Relaxed crystal structures

Cu2Al2Te3S (C2), relaxed in r2SCAN+rVV10:
{"group": "C2", "cell": {"a": 12.879, "b": 5.823, "c": 5.836, "beta": 116.21}, "sites": [["Cu", "4c", 0.1137, 0, 0.8369], ["Al", "4c", 0.1178, 0.4522, 0.387], ["Te", "2a", 0, 0.7277, 0], ["Te", "4c", 0.2496, 0.7212, 0.7611], ["S", "2b", 0, 0.229, 0.5]]}

TlNdTe4 (P4/nbm), relaxed in r2SCAN+rVV10:
{"group": "P4/nbm", "origin": 2, "cell": {"a": 6.913, "c": 8.529}, "sites": [["Tl", "2a", 0.25, 0.25, 0], ["Nd", "2b", 0.25, 0.25, 0.5], ["Te", "8m", 0.1073, 0.8927, 0.2764]]}
